Relaxed point defects in Ti3GaC2 (P63/mmc)

Each is one defect in a periodic cell, named by the atoms that it adds and removes. Nearby atoms may have rearranged, and its site needn't be the most stable one. Unless it was free, the lattice is the bulk crystal's, which may come from another functional.

Re in place of one Ti atom (C36Ga18ReTi53), relaxed in r2SCAN:
108
Lattice="-9.2351 0 0 4.6176 -7.9978 0 0 0 18.2496" pbc="T T T"
Ti -1.554 -7.989 0.021
Ti 1.554 -7.989 0.021
Ti -3.074 -5.329 0.007
Ti 0 -5.324 0.015
Ti 3.074 -5.329 0.007
Ti -4.618 -2.684 0.021
Ti -1.532 -2.67 0.015
Ti 1.532 -2.67 0.015
Ti 0 -0.005 0.007
C -3.077 -7.11 1.286
C 0 -7.103 1.307
C 3.077 -7.11 1.286
C -4.618 -4.442 1.286
C -1.542 -4.445 1.302
C 1.542 -4.445 1.302
C -6.162 -1.78 1.307
C -3.073 -1.78 1.307
C 0 -1.775 1.302
Re -4.618 -6.221 2.312
Ti -1.541 -6.216 2.386
Ti 1.541 -6.216 2.386
Ti -6.159 -3.558 2.386
Ti -3.076 -3.558 2.386
Ti 0 -3.555 2.382
Ti -7.701 -0.889 2.386
Ti -4.618 -0.889 2.367
Ti -1.535 -0.889 2.386
Ga -4.618 -7.925 4.525
Ga -6.094 -5.368 4.525
Ga -3.141 -5.368 4.525
Ga 0 -5.338 4.557
Ga -7.691 -2.663 4.557
Ga -1.544 -2.663 4.557
Ga -4.618 -2.636 4.568
Ga -6.13 -0.015 4.568
Ga -3.105 -0.015 4.568
Ti -1.542 -6.225 6.745
Ti 1.542 -6.225 6.745
Ti -6.152 -3.555 6.745
Ti -3.083 -3.555 6.745
Ti -7.694 -0.884 6.745
Ti -1.542 -0.884 6.745
Ti -4.618 -6.221 6.779
Ti 0 -3.555 6.754
Ti -4.618 -0.889 6.764
C -3.076 -7.111 7.829
C 0 -7.107 7.822
C 3.076 -7.111 7.829
C -4.618 -4.441 7.829
C -1.541 -4.444 7.814
C 1.541 -4.444 7.814
C -6.159 -1.779 7.822
C -3.076 -1.779 7.822
C 0 -1.775 7.814
Ti -3.076 -5.331 9.12
Ti 0 -5.332 9.115
Ti 3.076 -5.331 9.12
Ti -4.618 -2.666 9.119
Ti -1.539 -2.666 9.115
Ti 1.539 -2.666 9.115
Ti -6.157 0 9.119
Ti -3.078 0 9.119
Ti 0 -0.002 9.12
C -4.618 -6.221 10.416
C -1.539 -6.22 10.412
C 1.539 -6.22 10.412
C -6.157 -3.555 10.412
C -3.078 -3.555 10.412
C 0 -3.555 10.41
C -7.696 -0.889 10.412
C -4.618 -0.889 10.414
C -1.539 -0.889 10.412
Ti -3.077 -7.11 11.485
Ti 0 -7.109 11.483
Ti 3.077 -7.11 11.485
Ti -4.618 -4.442 11.485
Ti -1.538 -4.443 11.482
Ti 1.538 -4.443 11.482
Ti -6.157 -1.777 11.483
Ti -3.078 -1.777 11.483
Ti 0 -1.778 11.482
Ga -3.079 -5.332 13.688
Ga 0 -5.336 13.689
Ga 3.079 -5.332 13.688
Ga -7.693 -2.664 13.689
Ga -4.618 -2.659 13.691
Ga -1.542 -2.664 13.689
Ga -6.151 -0.003 13.691
Ga -3.084 -0.003 13.691
Ga 0 0 13.688
Ti -3.08 -7.108 15.891
Ti 0 -7.111 15.902
Ti 3.08 -7.108 15.891
Ti -4.618 -4.445 15.891
Ti -1.541 -4.444 15.892
Ti 1.541 -4.444 15.892
Ti -6.155 -1.777 15.902
Ti -3.08 -1.777 15.902
Ti 0 -1.775 15.892
C -4.618 -6.221 16.954
C -1.538 -6.219 16.962
C 1.538 -6.219 16.962
C -6.159 -3.555 16.962
C -3.076 -3.555 16.962
C 0 -3.555 16.964
C -7.697 -0.89 16.962
C -4.618 -0.889 16.977
C -1.538 -0.89 16.962
